Relaxed surfaces of Sn3Te4 (R-3m)

Miller indices refer to the conventional cell with roughly a = 4.4 Å, c = 41.1 Å. A slab's termination, or an adsorbate's site, needn't be the most stable one. Unless it was free, the lattice is the bulk crystal's, which may come from another functional.

A (0001) slab with N added as an adsorbate (NSn9Te12), relaxed in RPBE with the first 15 atoms held:
22
Lattice="0 7.3888 0 -6.3989 3.6944 0 0 0 25.5582" pbc="T T F"
Te 0 0 5.701
Te -2.133 3.694 5.701
Te -4.266 7.389 5.701
Sn -2.133 1.231 7.383
Sn -4.266 4.926 7.383
Sn 0 4.926 7.383
Te -4.266 2.463 9.638
Te 0 2.463 9.638
Te -2.133 6.157 9.638
Sn 0 0 11.529
Sn -2.133 3.694 11.529
Sn -4.266 7.389 11.529
Te -2.133 1.231 13.42
Te -4.266 4.926 13.42
Te 0 4.926 13.42
Sn -2.22 6.091 15.449
Sn -4.178 9.786 15.449
Sn 0 2.618 15.781
Te -2.292 3.78 17.271
Te -4.107 7.474 17.271
N 0 1.316 17.433
Te 0 6.776 17.439

A (0001) slab with N added as an adsorbate (NSn9Te12), relaxed in RPBE with the first 15 atoms held:
22
Lattice="0 7.3888 0 -6.3989 3.6944 0 0 0 25.5582" pbc="T T F"
Te 0 0 5.701
Te -2.133 3.694 5.701
Te -4.266 7.389 5.701
Sn -2.133 1.231 7.383
Sn -4.266 4.926 7.383
Sn 0 4.926 7.383
Te -4.266 2.463 9.638
Te 0 2.463 9.638
Te -2.133 6.157 9.638
Sn 0 0 11.529
Sn -2.133 3.694 11.529
Sn -4.266 7.389 11.529
Te -2.133 1.231 13.42
Te -4.266 4.926 13.42
Te 0 4.926 13.42
Sn -4.358 2.516 15.438
Sn -2.133 6.057 15.437
Sn -6.312 6.208 15.437
Te -0.258 0.149 17.357
Te -2.135 3.398 17.355
Te -4.01 7.539 17.355
N -2.136 1.233 17.715

A (0001) slab with N added as an adsorbate (NSn9Te12), relaxed in RPBE with the first 15 atoms held:
22
Lattice="0 7.3888 0 -6.3989 3.6944 0 0 0 25.5582" pbc="T T F"
Te 0 0 5.701
Te -2.133 3.694 5.701
Te -4.266 7.389 5.701
Sn -2.133 1.231 7.383
Sn -4.266 4.926 7.383
Sn 0 4.926 7.383
Te -4.266 2.463 9.638
Te 0 2.463 9.638
Te -2.133 6.157 9.638
Sn 0 0 11.529
Sn -2.133 3.694 11.529
Sn -4.266 7.389 11.529
Te -2.133 1.231 13.42
Te -4.266 4.926 13.42
Te 0 4.926 13.42
N -5.281 4.34 15.048
Sn -0.367 1.956 16.007
Sn -2.582 5.898 16.042
Sn -4.889 9.788 16.007
Te -2.61 3.389 17.583
Te -4.769 7.128 17.583
Te -0.551 7.071 17.873
